Relaxed structures: K0.5Na0.5TaO3/K0.5Na0.5SbO3 on LaGa0.25Sc0.75O3(001)

Each layer is strained to the substrate's lattice, and an alloy is one ordered cell. In a superlattice, the layers' middles were held while the interfaces relaxed.

Bulk K0.5Na0.5TaO3, strained in its (001) plane, started from a⁻a⁻c⁻ tilts (K0.5Na0.5TaO3), relaxed in r2SCAN:
{"group": "P2/c", "cell": {"a": 5.677, "b": 5.677, "c": 7.902, "beta": 90.0}, "sites": [["K", "2f", 0.5, 0.5, 0.25], ["Na", "2e", 0, 0.0001, 0.25], ["O", "2e", 0, 0.5, 0.75], ["O", "2f", 0.5, 0, 0.75], ["O", "4g", 0.2478, 0.2478, 0.5], ["O", "4g", 0.2479, 0.2479, 0], ["Ta", "2c", 0, 0.5, 0], ["Ta", "2d", 0.5, 0, 0]]}

Bulk K0.5Na0.5SbO3, strained in its (001) plane, started from a⁻a⁻c⁺ tilts (K0.5Na0.5SbO3), relaxed in r2SCAN:
{"group": "P2_1/m", "cell": {"a": 5.677, "b": 7.76, "c": 5.677, "beta": 90.0}, "sites": [["K", "2e", 0.4977, 0.25, 0.0034], ["Na", "2e", 0.0064, 0.75, 0.49], ["O", "2e", 0.0332, 0.75, 0.0477], ["O", "2e", 0.4471, 0.75, 0.4717], ["O", "4f", 0.2283, 0.0373, 0.2716], ["O", "4f", 0.2635, 0.003, 0.7633], ["Sb", "2a", 0, 0, 0], ["Sb", "2d", 0.5, 0, 0.5]]}

Bulk K0.5Na0.5SbO3, strained in its (001) plane, started from a⁻a⁻c⁻ tilts (K0.5Na0.5SbO3), relaxed in r2SCAN:
{"group": "Pmma", "cell": {"a": 7.754, "b": 5.677, "c": 5.677}, "sites": [["K", "2e", 0.25, 0, 0.4994], ["Na", "2f", 0.25, 0.5, 0.9955], ["O", "2e", 0.25, 0, 0.0471], ["O", "2f", 0.25, 0.5, 0.4331], ["O", "8l", 0.029, 0.2548, 0.7546], ["Sb", "2a", 0, 0, 0], ["Sb", "2d", 0, 0.5, 0.5]]}

A superlattice of the two layers (12 K, 12 Na, 72 O, 11 Sb and 13 Ta atoms), relaxed in r2SCAN:
120
Lattice="5.677 0 0 0 5.677 0 0 0 47.0241" pbc="T T T"
O 4.277 4.243 0.077
O 0.114 0.234 1.928
O 2.71 2.733 1.938
K 2.85 5.676 1.914
Na 0.041 2.782 1.972
O 4.386 4.141 3.615
O 4.187 1.344 3.885
Sb 2.847 2.842 3.881
O 1.496 4.333 3.857
Sb 5.675 5.676 3.875
O 1.297 1.545 4.113
K 2.822 0.019 5.812
Na 5.636 2.889 5.813
O 3.121 3.004 5.82
O 5.509 5.406 5.819
O 1.296 1.542 7.471
O 1.496 4.334 7.737
Sb 0 0 7.76
O 4.181 1.343 7.783
Sb 2.838 2.838 7.76
O 4.381 4.135 8.05
O 0.189 0.271 9.701
O 2.538 2.678 9.701
Na 0.037 2.782 9.701
K 2.851 5.657 9.701
O 4.381 4.135 11.351
Sb 0 0 11.641
O 4.181 1.343 11.618
Sb 2.838 2.838 11.641
O 1.496 4.334 11.664
O 1.296 1.542 11.93
K 2.826 0.02 13.581
Na 5.64 2.895 13.581
O 3.139 2.999 13.581
O 5.488 5.406 13.581
O 1.293 1.547 15.241
Sb 0 0 15.523
O 4.176 1.337 15.539
Sb 2.842 2.839 15.523
O 1.503 4.34 15.506
O 4.387 4.13 15.814
O 0.166 0.263 17.466
O 2.562 2.687 17.465
Na 0.044 2.785 17.477
K 2.856 5.658 17.476
O 4.384 4.131 19.199
Sb 0.001 0.004 19.409
O 4.179 1.347 19.416
Sb 2.829 2.837 19.41
O 1.493 4.338 19.424
O 1.292 1.546 19.654
Na 5.574 2.858 21.296
K 2.81 0.008 21.378
O 2.99 2.927 21.361
O 5.592 5.55 21.357
O 1.428 1.433 23.258
O 4.292 1.425 23.337
Ta 2.746 2.84 23.325
O 1.432 4.247 23.336
Ta 5.586 5.669 23.332
O 4.291 4.244 23.428
O 0.047 0.046 25.296
K 2.786 0.001 25.298
O 2.849 2.803 25.295
Na 5.466 2.823 25.279
O 4.285 4.249 27.237
Ta 5.581 0.002 27.268
O 1.42 1.432 27.305
O 4.283 1.431 27.269
Ta 2.727 2.836 27.271
O 1.422 4.248 27.273
O 2.889 2.848 29.242
Na 5.55 2.84 29.245
K 2.811 5.676 29.248
O 5.672 5.667 29.244
Ta 0 0 31.219
O 1.407 1.431 31.217
O 4.27 1.431 31.221
Ta 2.838 2.838 31.219
O 1.407 4.246 31.217
O 4.27 4.246 31.222
O 0.003 0 33.195
K 2.839 0 33.195
Na 0.001 2.839 33.195
O 2.834 2.838 33.195
Ta 0 0 35.17
O 1.407 1.431 35.173
O 4.27 1.431 35.168
Ta 2.838 2.838 35.17
O 1.407 4.246 35.173
O 4.27 4.246 35.168
K 2.838 0 37.146
O 5.674 0 37.146
O 2.843 2.839 37.146
Na 5.676 2.838 37.146
Ta 0.086 0.004 39.121
O 1.39 1.433 39.102
O 4.254 1.431 39.119
Ta 2.93 2.838 39.121
O 1.391 4.25 39.121
O 4.255 4.247 39.136
O 0.007 0.031 41.1
K 2.889 0.002 41.092
Na 0.199 2.839 41.106
O 2.764 2.815 41.089
O 1.399 4.249 43.049
O 4.261 4.241 43.008
O 1.389 1.432 43.111
O 4.252 1.427 43.068
Ta 2.947 2.843 43.06
Ta 0.094 5.676 43.068
O 2.857 2.899 45.032
O 5.628 5.594 45.037
K 2.867 5.676 45.03
Na 0.125 2.861 45.061
O 1.401 1.447 46.866
Sb 0.008 0.006 46.996
O 4.265 1.439 46.97
Ta 2.844 2.835 46.996
O 1.409 4.253 47.009
